Relaxed structures from a DFT study of interstitial H at the As core of the 90° Shockley partial in GaAs (F-43m)

They can include metastable forms and reference structures, such as a clean host or a free molecule. Learned potentials proposed many of the starting structures, and made any amorphous part.

The defect in the dipole's cell (As288Ga288H, charge -1), relaxed in r2SCAN:
577
Lattice="19.6274 -19.6999 0.0151 21.968 19.6999 -0.0305 0 0 16.0337" pbc="T T T"
As 20.432 -16.83 0.022
Ga 22.721 -16.003 0.017
As 15.679 -13.537 0.021
As 22.62 -13.547 0.01
Ga 17.999 -12.715 0.019
As 10.982 -10.259 0.026
As 17.967 -10.253 0.011
Ga 20.286 -9.438 0.006
As 20.318 -6.978 0.003
Ga 29.462 -6.25 0.007
Ga 8.597 -6.119 0.021
Ga 15.701 -6.14 0
As 29.5 -3.819 -0.006
As 8.505 -3.662 0.021
As 36.198 -3.741 0.032
Ga 3.812 -2.868 0.021
Ga 18.186 -2.867 -0.004
As 18.528 -0.423 -0.005
As 38.174 -0.429 -0.003
Ga 1.115 0.411 0.033
As 35.441 2.818 0.021
As 21.14 2.873 -0.011
Ga 37.747 3.7 0.007
Ga 16.641 3.756 -0.006
As 30.609 6.083 0.02
As 16.71 6.191 -0.001
As 23.583 6.161 -0.008
Ga 32.946 6.947 0.009
Ga 19.002 6.999 -0.008
Ga 25.915 6.971 -0.004
As 19.02 9.446 -0.001
As 25.949 9.433 -0.003
Ga 14.426 10.221 0.016
Ga 21.319 10.269 -0.008
Ga 28.276 10.255 0.009
As 21.279 12.722 -0.007
As 28.248 12.72 -0.003
Ga 16.668 13.514 0.005
Ga 23.582 13.543 -0.009
As 23.475 15.997 -0.013
Ga 18.832 16.816 -0.004
Ga 31.8 -3.104 0.138
As 3.457 -0.418 0.085
Ga 35.825 0.346 0.101
Ga 7.913 0.396 0.061
Ga 30.601 3.587 0.063
As 14.395 12.659 0.053
As 31.752 -0.663 0.266
Ga 13.886 0.621 0.266
Ga 11.643 0.61 1.303
Ga 12.177 -6.052 1.945
As 12.24 -3.569 1.853
Ga 24.311 0.425 1.93
As 10.971 2.932 1.895
Ga 8.705 7.012 1.942
As 16.983 -16.824 2.029
Ga 19.282 -15.992 2.027
As 19.171 -13.537 2.019
As 26.048 -13.508 1.988
Ga 14.474 -12.747 2.026
Ga 21.475 -12.72 2.013
As 14.467 -10.263 2.014
As 21.436 -10.264 2.008
As 28.308 -10.257 1.982
Ga 30.618 -9.499 1.994
Ga 9.819 -9.393 2.032
Ga 16.801 -9.434 2.017
Ga 23.736 -9.438 2.004
As 30.608 -7.074 1.994
As 16.838 -6.965 2.019
As 23.758 -6.986 2.001
As 9.829 -6.9 2.02
Ga 19.173 -6.153 2.009
Ga 26.062 -6.18 1.993
As 5.027 -3.672 2.033
As 19.3 -3.692 2.012
As 26.15 -3.725 1.987
Ga 21.636 -2.859 1.995
Ga 28.451 -2.927 1.992
Ga 14.681 -2.809 1.977
Ga 35.12 -2.825 2.044
As 28.723 -0.465 1.968
As 34.569 -0.462 2.015
As 21.957 -0.409 1.979
Ga 17.495 0.414 2.025
Ga 39.287 0.417 1.994
As 4.241 2.869 2.006
As 17.715 2.872 1.998
As 24.636 2.871 1.979
Ga 34.193 3.559 2.033
Ga 20.018 3.703 1.996
Ga 27.015 3.661 1.986
Ga 6.494 3.751 1.963
Ga 13.213 3.823 1.965
As 27.092 6.132 1.993
As 34.108 6.066 2.008
As 13.271 6.242 1.995
As 20.127 6.159 1.996
Ga 29.444 6.93 2.03
Ga 15.573 6.994 2.002
Ga 22.436 6.989 1.996
As 15.579 9.43 2.014
As 22.471 9.447 1.998
As 29.466 9.422 2.011
Ga 17.867 10.256 2.002
Ga 24.787 10.271 1.999
As 17.826 12.702 2.004
As 24.761 12.731 1.998
Ga 20.113 13.533 1.998
Ga 27.08 13.567 2.004
As 20.003 15.982 1.993
Ga 22.283 16.816 1.989
As 21.976 19.272 1.995
Ga 32.884 -6.238 2.086
Ga 7.347 -2.794 2.068
As 15.207 -0.399 2.056
Ga 4.655 0.421 2.073
As 31.739 2.745 2.11
As 32.886 -3.805 2.171
As 7.038 -0.34 2.206
Ga 31.047 0.371 2.376
As 11.754 -0.362 3.632
Ga 11.191 -2.751 3.914
Ga 27.608 0.401 3.917
Ga 35.859 0.373 3.866
Ga 9.86 3.802 3.924
As 9.849 6.234 3.938
As 20.441 -16.827 4.03
Ga 22.732 -15.999 4.028
As 15.688 -13.539 4.024
As 22.62 -13.547 4.017
Ga 18.005 -12.716 4.021
Ga 24.911 -12.724 4.007
As 10.982 -10.265 4.03
As 17.973 -10.257 4.016
As 24.865 -10.277 4.004
Ga 27.16 -9.478 3.991
Ga 13.305 -9.39 4.009
Ga 20.29 -9.44 4.012
As 20.323 -6.983 4.009
As 27.156 -7.045 3.995
As 13.322 -6.9 3.985
Ga 29.465 -6.329 3.994
Ga 22.634 -6.155 4.003
Ga 15.678 -6.109 4.021
Ga 8.674 -6.004 4.03
As 29.461 -3.916 3.974
As 22.749 -3.7 3.998
As 36.238 -3.746 4.021
As 15.774 -3.643 4.028
As 8.701 -3.496 4.035
Ga 3.786 -2.879 4.026
Ga 25.063 -2.88 3.989
Ga 18.154 -2.848 4.013
As 3.453 -0.424 4.026
As 25.315 -0.426 3.977
As 38.203 -0.424 4.002
Ga 1.135 0.417 4.011
Ga 14.052 0.397 4.043
Ga 20.858 0.424 4.015
As 28.149 2.821 4.014
As 35.455 2.83 4.022
As 14.285 2.871 3.952
As 21.151 2.875 3.996
As 7.577 2.997 3.992
Ga 16.579 3.688 3.995
Ga 23.485 3.704 3.986
Ga 37.76 3.703 3.998
As 16.68 6.144 4.003
As 23.596 6.166 3.993
Ga 32.946 6.939 4.012
Ga 12.138 7.022 3.997
Ga 18.979 6.97 3.999
Ga 25.928 6.986 3.993
As 12.131 9.448 4
As 19.008 9.422 4.001
As 25.971 9.456 3.997
Ga 14.435 10.22 4.021
Ga 21.307 10.255 4.002
Ga 28.304 10.296 4.006
As 14.416 12.65 4.047
As 21.27 12.709 4.002
As 28.308 12.781 4.001
Ga 16.686 13.512 4.013
Ga 23.572 13.533 4
As 23.458 15.986 3.996
Ga 18.864 16.82 4.005
As 18.512 -0.404 4.07
Ga 30.587 3.584 4.102
As 30.603 6.079 4.061
Ga 31.68 -3.042 4.175
Ga 8.074 0.607 4.292
As 31.186 -0.643 4.704
Ga 10.312 0.6 5.329
As 28.874 -0.62 5.735
As 34.855 -0.456 5.928
As 10.943 2.923 5.905
As 16.975 -16.823 6.039
Ga 19.28 -15.995 6.036
As 19.168 -13.538 6.029
As 26.047 -13.505 6.025
Ga 14.512 -12.704 6.024
Ga 21.474 -12.722 6.024
As 21.433 -10.266 6.018
As 28.31 -10.258 5.995
As 14.485 -10.235 6.01
Ga 30.611 -9.476 6.019
Ga 9.819 -9.395 6.032
Ga 16.816 -9.424 6.018
Ga 23.734 -9.442 6.007
As 16.851 -6.964 6.01
As 23.755 -6.992 6.007
As 30.607 -7.047 6.021
As 9.827 -6.903 6.032
Ga 19.183 -6.152 6.011
Ga 26.061 -6.199 6
Ga 12.173 -6.053 6.009
As 26.133 -3.752 5.996
As 5.002 -3.702 6.022
As 19.308 -3.697 6.005
As 12.227 -3.565 6.006
Ga 28.436 -3.021 5.961
Ga 21.642 -2.864 6.003
Ga 35.097 -2.921 6.012
Ga 7.307 -2.813 6.019
As 21.963 -0.415 6.012
Ga 24.275 0.441 5.992
Ga 39.324 0.425 5.989
As 4.236 2.875 6.021
As 17.693 2.868 6.005
As 24.617 2.884 5.999
Ga 13.233 3.716 5.966
Ga 20.01 3.692 5.997
Ga 26.978 3.701 5.986
Ga 34.262 3.681 6.032
Ga 6.5 3.754 6.022
As 34.161 6.147 6.016
As 13.258 6.165 5.984
As 20.121 6.152 6.002
As 27.077 6.161 6.005
Ga 8.711 7.003 5.96
Ga 15.553 6.97 6.006
Ga 22.434 6.978 5.998
Ga 29.426 6.964 6.034
As 15.572 9.412 6.021
As 22.468 9.436 6.003
As 29.459 9.444 6.018
Ga 17.867 10.234 6.006
Ga 24.784 10.256 6.002
As 17.836 12.678 6.005
As 24.752 12.715 6.002
Ga 20.119 13.529 6.009
Ga 27.068 13.544 5.999
As 20.018 15.982 6.007
Ga 22.298 16.822 6.008
As 22.029 19.285 6.008
Ga 32.903 -6.272 6.068
As 32.877 -3.84 6.124
Ga 14.637 -2.78 6.055
As 6.756 -0.403 6.099
Ga 4.476 0.411 6.065
Ga 17.317 0.423 6.066
As 31.928 2.813 6.124
As 14.926 -0.33 6.195
Ga 32.606 0.431 6.391
As 10.201 -0.388 7.638
Ga 10.814 -2.775 7.915
As 25.488 -0.419 7.918
Ga 27.882 0.417 7.85
Ga 35.938 0.378 7.92
Ga 9.874 3.771 7.925
As 20.441 -16.826 8.044
Ga 22.729 -15.997 8.037
As 15.683 -13.533 8.035
As 22.628 -13.539 8.028
Ga 18.004 -12.711 8.034
Ga 24.909 -12.679 8.017
As 10.982 -10.255 8.04
As 17.97 -10.25 8.027
As 24.879 -10.235 8.013
Ga 13.314 -9.417 8.018
Ga 20.289 -9.434 8.022
Ga 27.183 -9.436 7.998
As 20.321 -6.975 8.02
As 27.201 -6.989 8.006
As 13.353 -6.943 7.993
Ga 22.638 -6.152 8.012
Ga 29.507 -6.2 8.019
Ga 8.596 -6.117 8.037
Ga 15.7 -6.139 8.017
As 36.229 -3.786 8.008
As 8.504 -3.661 8.039
As 15.826 -3.683 8.011
As 22.759 -3.691 8.007
As 29.565 -3.744 8.006
Ga 3.817 -2.87 8.044
Ga 18.184 -2.866 8.013
Ga 25.079 -2.862 7.992
As 18.523 -0.421 8.013
As 38.244 -0.435 7.999
Ga 20.84 0.427 7.996
As 35.454 2.821 8.032
As 7.632 2.877 8.002
As 21.137 2.876 8.006
As 28.187 2.856 7.962
As 14.36 3.002 8.003
Ga 23.47 3.71 8.001
Ga 37.764 3.708 8.02
Ga 16.64 3.757 8.009
As 30.605 6.101 8.033
As 9.842 6.205 7.958
As 16.709 6.192 8.012
As 23.581 6.165 8.009
Ga 12.139 6.982 7.985
Ga 19.003 6.999 8.009
Ga 25.912 6.977 8.011
Ga 32.944 6.954 8.016
As 12.134 9.412 7.993
As 19.021 9.444 8.015
As 25.947 9.437 8.013
Ga 14.429 10.212 8.028
Ga 21.32 10.265 8.011
Ga 28.274 10.258 8.023
As 21.282 12.718 8.013
As 28.247 12.723 8.013
Ga 16.689 13.475 8.006
Ga 23.586 13.54 8.011
As 23.481 15.994 8.011
Ga 18.854 16.8 8.009
As 3.473 -0.418 8.115
Ga 1.141 0.416 8.072
Ga 7.912 0.396 8.079
Ga 30.598 3.613 8.069
As 14.404 12.649 8.062
Ga 31.88 -3.015 8.187
Ga 13.886 0.62 8.283
As 32.444 -0.627 8.685
Ga 11.643 0.61 9.32
As 34.71 -0.608 9.795
As 12.24 -3.568 9.87
As 28.762 -0.473 9.909
Ga 24.318 0.428 9.934
As 10.971 2.931 9.911
As 16.988 -16.819 10.046
Ga 19.291 -15.988 10.046
As 19.172 -13.535 10.036
As 26.047 -13.508 10.005
Ga 14.473 -12.748 10.039
Ga 21.477 -12.717 10.03
As 14.466 -10.263 10.03
As 21.439 -10.261 10.023
As 28.305 -10.259 9.999
Ga 30.615 -9.509 10.007
Ga 9.819 -9.391 10.047
Ga 16.8 -9.434 10.033
Ga 23.74 -9.434 10.02
As 30.604 -7.084 10.009
As 16.837 -6.965 10.035
As 23.766 -6.981 10.015
As 9.829 -6.899 10.036
Ga 19.173 -6.152 10.025
Ga 26.071 -6.174 10.006
Ga 12.178 -6.05 9.962
As 19.301 -3.691 10.028
As 26.16 -3.717 9.997
Ga 35.107 -3.026 10.027
Ga 21.637 -2.856 10.008
Ga 28.465 -2.933 10.002
Ga 14.681 -2.808 9.995
As 21.962 -0.408 9.991
Ga 17.493 0.416 10.043
Ga 39.281 0.427 10.019
As 4.243 2.869 10.026
As 17.714 2.874 10.015
As 24.636 2.874 9.992
Ga 34.162 3.565 10.027
Ga 20.017 3.706 10.015
Ga 27.012 3.668 9.997
Ga 6.495 3.751 9.981
Ga 13.213 3.821 9.981
As 27.09 6.138 10.007
As 34.103 6.069 10.016
As 13.271 6.239 10.011
As 20.125 6.161 10.016
Ga 29.44 6.943 10.044
Ga 8.704 7.01 9.958
Ga 15.575 6.988 10.018
Ga 22.435 6.989 10.015
As 15.581 9.422 10.029
As 22.471 9.446 10.018
As 29.464 9.43 10.026
Ga 17.869 10.249 10.022
Ga 24.787 10.27 10.019
As 17.828 12.695 10.025
As 24.762 12.73 10.019
Ga 20.115 13.526 10.018
Ga 27.081 13.565 10.023
As 20.005 15.977 10.015
Ga 22.286 16.814 10.011
As 21.969 19.272 10.022
Ga 32.89 -6.306 10.109
As 5.03 -3.674 10.055
Ga 7.349 -2.794 10.088
As 15.206 -0.398 10.074
Ga 4.661 0.421 10.101
As 31.706 2.768 10.122
As 32.857 -3.879 10.211
As 7.042 -0.34 10.229
Ga 31.013 0.39 10.373
As 11.755 -0.361 11.649
Ga 11.192 -2.75 11.932
Ga 27.637 0.404 11.877
Ga 9.86 3.799 11.941
As 20.441 -16.828 12.05
Ga 22.732 -15.999 12.047
As 15.677 -13.546 12.04
As 22.618 -13.548 12.035
Ga 17.999 -12.722 12.037
Ga 24.909 -12.726 12.024
As 10.983 -10.263 12.045
As 17.97 -10.262 12.032
As 24.862 -10.279 12.021
Ga 27.157 -9.481 12.008
Ga 13.305 -9.389 12.026
Ga 20.288 -9.443 12.027
As 20.322 -6.985 12.023
As 27.152 -7.048 12.01
As 13.323 -6.899 12.002
Ga 29.462 -6.338 12.012
Ga 22.634 -6.155 12.016
Ga 15.679 -6.109 12.037
Ga 8.675 -6.005 12.048
As 29.453 -3.924 11.99
As 22.753 -3.699 12.009
As 15.775 -3.642 12.045
Ga 3.785 -2.88 12.046
Ga 25.067 -2.877 11.998
Ga 18.156 -2.847 12.029
As 3.444 -0.425 12.048
As 25.336 -0.422 11.974
As 38.086 -0.431 11.961
Ga 1.122 0.415 12.038
Ga 20.863 0.423 12.029
Ga 35.705 0.407 11.962
As 28.151 2.826 12.021
As 14.285 2.872 11.97
As 21.153 2.875 12.012
As 35.417 2.853 12.024
As 7.577 2.995 12.01
Ga 16.579 3.689 12.014
Ga 23.487 3.703 12.003
Ga 37.755 3.693 12.01
As 16.68 6.144 12.022
As 9.847 6.23 11.954
As 23.597 6.164 12.012
Ga 32.945 6.942 12.028
Ga 12.137 7.017 12.013
Ga 18.978 6.972 12.02
Ga 25.93 6.984 12.012
As 12.128 9.442 12.016
As 19.006 9.425 12.026
As 25.972 9.454 12.017
Ga 14.438 10.193 12.041
Ga 21.306 10.255 12.022
Ga 28.304 10.295 12.026
As 21.268 12.709 12.025
As 28.309 12.78 12.02
Ga 16.683 13.495 12.038
Ga 23.57 13.532 12.02
As 23.456 15.986 12.018
Ga 18.846 16.816 12.013
As 36.224 -3.756 12.062
As 8.703 -3.497 12.053
As 18.516 -0.403 12.086
Ga 14.052 0.398 12.061
Ga 30.576 3.615 12.118
As 30.597 6.1 12.074
As 14.421 12.618 12.074
Ga 31.667 -3.048 12.2
Ga 8.078 0.607 12.312
As 31.138 -0.641 12.643
Ga 10.314 0.6 13.348
As 28.832 -0.625 13.734
As 10.944 2.924 13.923
As 19.159 -13.545 14.046
As 26.044 -13.508 14.042
Ga 14.512 -12.704 14.045
Ga 21.466 -12.728 14.04
As 21.427 -10.271 14.034
As 28.305 -10.265 14.011
As 14.485 -10.235 14.027
Ga 30.606 -9.486 14.035
Ga 16.816 -9.425 14.035
Ga 23.728 -9.448 14.023
As 30.593 -7.061 14.041
As 16.851 -6.965 14.026
As 23.746 -6.997 14.022
As 9.829 -6.906 14.049
Ga 19.184 -6.153 14.027
Ga 26.05 -6.205 14.015
Ga 12.175 -6.054 14.027
As 26.118 -3.757 14.01
As 5.003 -3.704 14.039
As 19.311 -3.697 14.02
As 12.228 -3.566 14.024
Ga 28.423 -3.037 13.981
Ga 21.645 -2.865 14.016
Ga 7.308 -2.814 14.036
As 34.807 -0.46 14.029
As 21.975 -0.417 14.023
Ga 24.291 0.438 13.998
Ga 39.222 0.413 14.001
As 4.237 2.873 14.038
As 17.694 2.868 14.023
As 24.62 2.881 14.015
Ga 13.233 3.717 13.984
Ga 20.012 3.691 14.014
Ga 26.982 3.69 14.006
Ga 6.5 3.752 14.038
As 13.258 6.166 14.002
As 20.122 6.151 14.021
As 27.081 6.153 14.023
As 34.159 6.154 14.033
Ga 8.708 6.998 13.975
Ga 15.554 6.967 14.028
Ga 22.435 6.977 14.016
As 15.571 9.409 14.048
As 22.469 9.435 14.022
As 29.46 9.442 14.038
Ga 17.861 10.243 14.03
Ga 24.785 10.255 14.021
As 17.824 12.692 14.041
As 24.752 12.713 14.02
Ga 20.108 13.537 14.026
Ga 27.068 13.542 14.017
As 19.999 15.993 14.025
Ga 22.282 16.827 14.02
As 21.962 19.285 14.008
As 16.956 -16.827 14.053
Ga 19.268 -16.003 14.05
Ga 9.82 -9.398 14.051
Ga 32.893 -6.297 14.082
As 32.858 -3.872 14.132
Ga 35.065 -2.925 14.056
Ga 14.638 -2.78 14.072
As 6.756 -0.404 14.115
Ga 4.476 0.41 14.08
Ga 17.32 0.423 14.083
As 31.914 2.831 14.117
Ga 34.244 3.69 14.067
Ga 29.428 6.962 14.06
As 14.928 -0.329 14.212
Ga 32.557 0.445 14.282
H 30.353 -0.627 15.697
As 10.202 -0.389 15.655
Ga 10.815 -2.776 15.932
As 25.469 -0.428 15.946
Ga 27.852 0.403 15.904
Ga 9.874 3.772 15.942
Ga 24.9 -12.691 16.033
As 24.865 -10.25 16.03
Ga 27.166 -9.46 16.016
Ga 13.314 -9.419 16.036
As 27.166 -7.022 16.023
As 13.353 -6.945 16.01
Ga 22.634 -6.156 16.03
As 15.828 -3.684 16.027
As 22.753 -3.696 16.025
Ga 25.072 -2.872 16.014
Ga 20.847 0.424 16.01
As 28.186 2.842 15.986
As 7.633 2.877 16.019
As 14.36 3.003 16.021
Ga 23.473 3.706 16.019
As 9.842 6.206 15.975
Ga 12.139 6.985 16.003
As 12.132 9.415 16.011
